Relaxed surfaces of MnFeCoRh (F-43m)

Miller indices refer to the conventional cell with roughly a = 5.9 Å. A slab's termination, or an adsorbate's site, needn't be the most stable one. Unless it was free, the lattice is the bulk crystal's, which may come from another functional.

A (110) slab (5 Co, 5 Fe, 5 Mn and 5 Rh atoms, net moment 48 μB), relaxed in r2SCAN:
20
Lattice="4.1622 0 0 0 5.8862 0 0 0 22.6644" pbc="T T F"
Mn 0 0.024 7.069
Co 2.081 1.514 7.248
Rh 2.081 4.391 7.169
Fe 0 2.93 7.278
Rh 0 1.45 9.249
Co 0 4.421 9.237
Fe 2.081 5.879 9.217
Mn 2.081 2.953 9.259
Co 2.081 1.46 11.332
Fe 0 2.934 11.332
Rh 2.081 4.417 11.332
Mn 0 5.87 11.332
Rh 0 1.45 13.416
Mn 2.081 2.953 13.405
Co 0 4.421 13.428
Fe 2.081 5.879 13.447
Co 2.081 1.514 15.416
Fe 0 2.93 15.386
Rh 2.081 4.391 15.495
Mn 0 0.024 15.596

A (331) slab (8 Co, 8 Fe, 8 Mn and 8 Rh atoms, net moment 76.7 μB), relaxed in r2SCAN with the first 12 atoms held:
32
Lattice="4.1622 0 0 2.0811 9.0713 0 0 0 24.8055" pbc="T T F"
Fe 4.162 3.819 10.546
Co 2.081 2.387 10.884
Mn 4.162 0.955 11.221
Rh 4.162 8.594 11.559
Fe 2.081 7.162 11.896
Co 4.162 5.729 12.234
Mn 2.081 4.297 12.572
Rh 4.162 2.865 12.909
Fe 2.081 1.432 13.247
Co 0 0 13.584
Mn 4.162 7.639 13.922
Rh 2.081 6.207 14.26
Mn 4.162 0.036 7.167
Rh 4.162 7.598 7.55
Fe 2.081 6.207 7.951
Co 4.162 4.826 8.265
Mn 2.081 3.33 8.389
Rh 4.162 1.915 8.884
Fe 2.081 0.472 9.184
Co 2.081 8.124 9.525
Mn 4.162 6.689 9.888
Rh 2.081 5.23 10.21
Fe 4.162 4.801 14.635
Co 2.081 3.363 14.949
Mn 4.162 1.916 15.253
Rh 2.081 0.441 15.704
Fe 2.081 8.117 15.855
Co 4.162 6.745 16.201
Mn 2.081 5.342 16.716
Rh 4.162 3.814 16.944
Fe 2.081 2.414 17.164
Co 4.162 0.974 17.45

A (111) slab (4 Co, 4 Fe, 4 Mn and 4 Rh atoms, net moment 38.3 μB), relaxed in r2SCAN with the first 6 atoms held:
16
Lattice="4.1622 0 0 -2.0811 3.6046 0 0 0 27.084" pbc="T T F"
Rh 2.081 1.202 11.418
Fe 0 0 12.268
Co 0 2.403 13.117
Mn 2.081 1.202 13.967
Rh 0 0 14.816
Fe 0 2.403 15.666
Mn 0 0 7.124
Rh 0 2.403 8.072
Fe 2.081 1.202 8.852
Co 0 0 9.698
Mn 0 2.403 10.572
Co 2.081 1.202 16.527
Mn 0 0 17.346
Rh 0 2.403 18.312
Fe 2.081 1.202 18.959
Co 0 0 19.723

A (100) slab (4 Co, 4 Fe, 4 Mn and 4 Rh atoms, net moment 38.8 μB), relaxed in r2SCAN with the first 8 atoms held:
16
Lattice="4.1622 0 0 0 4.1622 0 0 0 24.6409" pbc="T T F"
Co 2.081 0 10.113
Rh 0 2.081 10.113
Mn 0 0 11.585
Fe 2.081 2.081 11.585
Rh 2.081 0 13.056
Co 0 2.081 13.056
Fe 0 0 14.528
Mn 2.081 2.081 14.528
Rh 2.081 0 7.175
Co 0 2.081 7.268
Fe 0 0 8.611
Mn 2.081 2.081 8.609
Co 2.081 0 16.071
Rh 0 2.081 16.071
Fe 2.081 2.081 17.345
Mn 0 0 17.597
